Relaxed crystal structures

Sc4AlN5 (P63/mmc), relaxed in r2SCAN:
{"group": "P6_3/mmc", "cell": {"a": 3.118, "c": 25.711}, "sites": [["Sc", "4f", "1/3", "2/3", 0.0946], ["Sc", "4f", "1/3", "2/3", 0.6965], ["Al", "2a", 0, 0, 0], ["N", "2c", "1/3", "2/3", 0.25], ["N", "4e", 0, 0, 0.1457], ["N", "4f", "1/3", "2/3", 0.5438]]}

Sc4AlN5 (I4/m), relaxed in r2SCAN:
{"group": "I4/m", "cell": {"a": 6.974, "c": 4.45}, "sites": [["Al", "2a", 0, 0, 0], ["Sc", "8h", 0.2022, 0.4004, 0], ["N", "2b", 0, 0, 0.5], ["N", "8h", 0.2898, 0.0961, 0]]}

Sc4AlN5 (P3m1), relaxed in r2SCAN:
{"group": "P3m1", "cell": {"a": 3.182, "c": 13.022}, "sites": [["N", "1a", 0, 0, 0], ["Sc", "1c", "2/3", "1/3", 0.0779], ["N", "1b", "1/3", "2/3", 0.1939], ["Sc", "1a", 0, 0, 0.2793], ["N", "1c", "2/3", "1/3", 0.394], ["Sc", "1b", "1/3", "2/3", 0.4795], ["N", "1a", 0, 0, 0.5944], ["Sc", "1c", "2/3", "1/3", 0.6798], ["N", "1b", "1/3", "2/3", 0.7974], ["Al", "1a", 0, 0, 0.8647]]}

Sc4AlN5 (P3m1), relaxed in r2SCAN:
{"group": "P3m1", "cell": {"a": 3.166, "c": 103.402}, "sites": [["N", "1a", 0, 0, 0], ["Sc", "1c", "2/3", "1/3", 0.0104], ["N", "1b", "1/3", "2/3", 0.0243], ["Sc", "1a", 0, 0, 0.0361], ["N", "1c", "2/3", "1/3", 0.0492], ["Sc", "1b", "1/3", "2/3", 0.0614], ["N", "1a", 0, 0, 0.0743], ["Sc", "1c", "2/3", "1/3", 0.0866], ["N", "1b", "1/3", "2/3", 0.0994], ["Sc", "1a", 0, 0, 0.1118], ["N", "1c", "2/3", "1/3", 0.1245], ["Sc", "1b", "1/3", "2/3", 0.137], ["N", "1a", 0, 0, 0.1497], ["Sc", "1c", "2/3", "1/3", 0.1621], ["N", "1b", "1/3", "2/3", 0.1749], ["Sc", "1a", 0, 0, 0.1873], ["N", "1c", "2/3", "1/3", 0.2], ["Sc", "1b", "1/3", "2/3", 0.2125], ["N", "1a", 0, 0, 0.2252], ["Sc", "1c", "2/3", "1/3", 0.2377], ["N", "1b", "1/3", "2/3", 0.2503], ["Sc", "1a", 0, 0, 0.2628], ["N", "1c", "2/3", "1/3", 0.2755], ["Sc", "1b", "1/3", "2/3", 0.288], ["N", "1a", 0, 0, 0.3007], ["Sc", "1c", "2/3", "1/3", 0.3131], ["N", "1b", "1/3", "2/3", 0.3258], ["Sc", "1a", 0, 0, 0.3383], ["N", "1c", "2/3", "1/3", 0.351], ["Sc", "1b", "1/3", "2/3", 0.3635], ["N", "1a", 0, 0, 0.3762], ["Sc", "1c", "2/3", "1/3", 0.3886], ["N", "1b", "1/3", "2/3", 0.4013], ["Sc", "1a", 0, 0, 0.4138], ["N", "1c", "2/3", "1/3", 0.4265], ["Sc", "1b", "1/3", "2/3", 0.439], ["N", "1a", 0, 0, 0.4517], ["Sc", "1c", "2/3", "1/3", 0.4641], ["N", "1b", "1/3", "2/3", 0.4768], ["Sc", "1a", 0, 0, 0.4893], ["N", "1c", "2/3", "1/3", 0.502], ["Sc", "1b", "1/3", "2/3", 0.5145], ["N", "1a", 0, 0, 0.5271], ["Sc", "1c", "2/3", "1/3", 0.5396], ["N", "1b", "1/3", "2/3", 0.5523], ["Sc", "1a", 0, 0, 0.5648], ["N", "1c", "2/3", "1/3", 0.5775], ["Sc", "1b", "1/3", "2/3", 0.5899], ["N", "1a", 0, 0, 0.6026], ["Sc", "1c", "2/3", "1/3", 0.6151], ["N", "1b", "1/3", "2/3", 0.6278], ["Sc", "1a", 0, 0, 0.6402], ["N", "1c", "2/3", "1/3", 0.653], ["Sc", "1b", "1/3", "2/3", 0.6654], ["N", "1a", 0, 0, 0.6782], ["Sc", "1c", "2/3", "1/3", 0.6905], ["N", "1b", "1/3", "2/3", 0.7034], ["Sc", "1a", 0, 0, 0.7156], ["N", "1c", "2/3", "1/3", 0.7285], ["Sc", "1b", "1/3", "2/3", 0.7407], ["N", "1a", 0, 0, 0.7538], ["Sc", "1c", "2/3", "1/3", 0.7656], ["N", "1b", "1/3", "2/3", 0.7793], ["Sc", "1a", 0, 0, 0.7902], ["N", "1c", "2/3", "1/3", 0.8065], ["Al", "1b", "1/3", "2/3", 0.8132], ["N", "1b", "1/3", "2/3", 0.8312], ["Al", "1c", "2/3", "1/3", 0.8372], ["N", "1c", "2/3", "1/3", 0.8553], ["Al", "1b", "1/3", "2/3", 0.8613], ["N", "1b", "1/3", "2/3", 0.8794], ["Al", "1c", "2/3", "1/3", 0.8854], ["N", "1c", "2/3", "1/3", 0.9035], ["Al", "1b", "1/3", "2/3", 0.9095], ["N", "1b", "1/3", "2/3", 0.9276], ["Al", "1c", "2/3", "1/3", 0.9336], ["N", "1c", "2/3", "1/3", 0.9517], ["Al", "1b", "1/3", "2/3", 0.9577], ["N", "1b", "1/3", "2/3", 0.9759], ["Al", "1a", 0, 0, 0.982]]}

Sc4AlN5 (Pmn21), relaxed in r2SCAN:
{"group": "Pmn2_1", "cell": {"a": 3.159, "b": 63.353, "c": 4.498}, "sites": [["N", "2a", 0, 0.0121, 0.6672], ["Al", "2a", 0.5, 0.0121, 0.9137], ["N", "2a", 0.5, 0.0362, 0.1673], ["Al", "2a", 0, 0.0361, 0.4128], ["N", "2a", 0, 0.0602, 0.67], ["Al", "2a", 0.5, 0.0605, 0.9148], ["N", "2a", 0.5, 0.0844, 0.1585], ["Al", "2a", 0, 0.0836, 0.4178], ["Sc", "2a", 0, 0.1113, -0.003], ["N", "2a", 0, 0.1117, 0.5396], ["Sc", "2a", 0.5, 0.135, 0.5123], ["N", "2a", 0.5, 0.1352, 0.0192], ["Sc", "2a", 0, 0.1609, 0.0156], ["N", "2a", 0, 0.1609, 0.5183], ["Sc", "2a", 0.5, 0.1857, 0.5169], ["N", "2a", 0.5, 0.1857, 0.0176], ["Sc", "2a", 0, 0.211, 0.0172], ["N", "2a", 0, 0.211, 0.5175], ["Sc", "2a", 0.5, 0.236, 0.5173], ["N", "2a", 0.5, 0.236, 0.0174], ["Sc", "2a", 0, 0.2613, 0.0174], ["N", "2a", 0, 0.2613, 0.5174], ["Sc", "2a", 0.5, 0.2863, 0.5174], ["N", "2a", 0.5, 0.2863, 0.0174], ["Sc", "2a", 0, 0.3115, 0.0174], ["N", "2a", 0, 0.3115, 0.5174], ["Sc", "2a", 0.5, 0.3366, 0.5174], ["N", "2a", 0.5, 0.3366, 0.0174], ["Sc", "2a", 0, 0.3618, 0.0173], ["N", "2a", 0, 0.3618, 0.5173], ["Sc", "2a", 0.5, 0.3869, 0.5173], ["N", "2a", 0.5, 0.3869, 0.0173], ["Sc", "2a", 0, 0.412, 0.0173], ["N", "2a", 0, 0.412, 0.5173], ["Sc", "2a", 0.5, 0.4372, 0.5173], ["N", "2a", 0.5, 0.4372, 0.0173], ["Sc", "2a", 0, 0.4623, 0.0173], ["N", "2a", 0, 0.4623, 0.5174], ["Sc", "2a", 0.5, 0.4874, 0.5173], ["N", "2a", 0.5, 0.4874, 0.0173]]}

Sc4AlN5 (Cmc21), relaxed in r2SCAN:
{"group": "Cmc2_1", "cell": {"a": 3.188, "b": 124.289, "c": 4.537}, "sites": [["Al", "4a", 0, 0.0073, 0.045], ["N", "4a", 0, 0.0075, 0.4586], ["Al", "4a", 0.5, 0.0149, 0.5449], ["N", "4a", 0.5, 0.0146, 0.9585], ["Al", "4a", 0.5, 0.0293, 0.0444], ["N", "4a", 0.5, 0.0297, 0.4585], ["Al", "4a", 0, 0.0374, 0.5387], ["N", "4a", 0, 0.0366, 0.9595], ["Sc", "4a", 0, 0.0531, 0.0088], ["N", "4a", 0, 0.0527, 0.4937], ["Sc", "4a", 0.5, 0.0645, 0.5035], ["N", "4a", 0.5, 0.0647, 0.0004], ["Sc", "4a", 0, 0.078, 0.002], ["N", "4a", 0, 0.0779, 0.5012], ["Sc", "4a", 0.5, 0.0903, 0.5016], ["N", "4a", 0.5, 0.0903, 0.0014], ["Sc", "4a", 0, 0.1033, 0.0016], ["N", "4a", 0, 0.1033, 0.5015], ["Sc", "4a", 0.5, 0.116, 0.5015], ["N", "4a", 0.5, 0.1159, 0.0015], ["Sc", "4a", 0, 0.1288, 0.0015], ["N", "4a", 0, 0.1288, 0.5015], ["Sc", "4a", 0.5, 0.1415, 0.5015], ["N", "4a", 0.5, 0.1415, 0.0015], ["Sc", "4a", 0, 0.1543, 0.0015], ["N", "4a", 0, 0.1543, 0.5015], ["Sc", "4a", 0.5, 0.167, 0.5015], ["N", "4a", 0.5, 0.167, 0.0015], ["Sc", "4a", 0, 0.1798, 0.0016], ["N", "4a", 0, 0.1798, 0.5015], ["Sc", "4a", 0.5, 0.1926, 0.5016], ["N", "4a", 0.5, 0.1926, 0.0015], ["Sc", "4a", 0, 0.2053, 0.0016], ["N", "4a", 0, 0.2053, 0.5015], ["Sc", "4a", 0.5, 0.2181, 0.5016], ["N", "4a", 0.5, 0.2181, 0.0015], ["Sc", "4a", 0, 0.2309, 0.0016], ["N", "4a", 0, 0.2309, 0.5015], ["Sc", "4a", 0.5, 0.2436, 0.5016], ["N", "4a", 0.5, 0.2436, 0.0015]]}

Sc4AlN5 (Pmn21), relaxed in r2SCAN:
{"group": "Pmn2_1", "cell": {"a": 3.174, "b": 61.981, "c": 4.543}, "sites": [["Al", "2a", 0, 0.0073, 0.0485], ["N", "2a", 0, 0.0077, 0.4615], ["Al", "2a", 0, 0.0373, 0.5492], ["N", "2a", 0, 0.0368, 0.9615], ["Al", "2a", 0.5, 0.0519, 0.0466], ["N", "2a", 0.5, 0.0525, 0.461], ["Al", "2a", 0.5, 0.082, 0.545], ["N", "2a", 0.5, 0.0809, 0.9625], ["Sc", "2a", 0, 0.1021, 0.0093], ["N", "2a", 0, 0.1011, 0.4949], ["Sc", "2a", 0.5, 0.1292, 0.5022], ["N", "2a", 0.5, 0.1295, -0.0001], ["Sc", "2a", 0, 0.154, 0.0009], ["N", "2a", 0, 0.1538, 0.5003], ["Sc", "2a", 0.5, 0.1801, 0.5005], ["N", "2a", 0.5, 0.1803, 0.0003], ["Sc", "2a", 0, 0.2054, 0.0004], ["N", "2a", 0, 0.2053, 0.5003], ["Sc", "2a", 0.5, 0.2312, 0.5003], ["N", "2a", 0.5, 0.2313, 0.0002], ["Sc", "2a", 0, 0.2567, 0.0002], ["N", "2a", 0, 0.2567, 0.5001], ["Sc", "2a", 0.5, 0.2824, 0.5001], ["N", "2a", 0.5, 0.2824, 0], ["Sc", "2a", 0, 0.3079, 0], ["N", "2a", 0, 0.3079, 0.4999], ["Sc", "2a", 0.5, 0.3336, 0.4999], ["N", "2a", 0.5, 0.3336, -0.0001], ["Sc", "2a", 0, 0.3592, -0.0001], ["N", "2a", 0, 0.3591, 0.4998], ["Sc", "2a", 0.5, 0.3848, 0.4998], ["N", "2a", 0.5, 0.3848, -0.0003], ["Sc", "2a", 0, 0.4104, -0.0002], ["N", "2a", 0, 0.4104, 0.4997], ["Sc", "2a", 0.5, 0.436, 0.4997], ["N", "2a", 0.5, 0.436, -0.0004], ["Sc", "2a", 0, 0.4616, -0.0003], ["N", "2a", 0, 0.4616, 0.4996], ["Sc", "2a", 0.5, 0.4872, 0.4997], ["N", "2a", 0.5, 0.4872, -0.0004]]}

Sc4AlN5 (Pmn21), relaxed in r2SCAN:
{"group": "Pmn2_1", "cell": {"a": 3.174, "b": 31.078, "c": 4.538}, "sites": [["Sc", "2a", 0, 0.0254, 0.0001], ["Sc", "2a", 0, 0.1275, 0.0001], ["Sc", "2a", 0, 0.2295, 0.0002], ["Sc", "2a", 0, 0.3311, 0.0017], ["Sc", "2a", 0, 0.6148, 0.0087], ["Sc", "2a", 0, 0.7184, 0.0005], ["Sc", "2a", 0, 0.821, 0.0001], ["Sc", "2a", 0, 0.9232, 0.0001], ["Al", "2a", 0, 0.4251, 0.0439], ["Al", "2a", 0, 0.4856, 0.5464], ["N", "2a", 0, 0.0253, 0.5], ["N", "2a", 0, 0.1274, 0.5], ["N", "2a", 0, 0.2292, 0.5], ["N", "2a", 0, 0.3305, 0.4994], ["N", "2a", 0, 0.4277, 0.4623], ["N", "2a", 0, 0.4837, 0.9608], ["N", "2a", 0, 0.613, 0.4948], ["N", "2a", 0, 0.718, 0.4999], ["N", "2a", 0, 0.8208, 0.5], ["N", "2a", 0, 0.9231, 0.5]]}
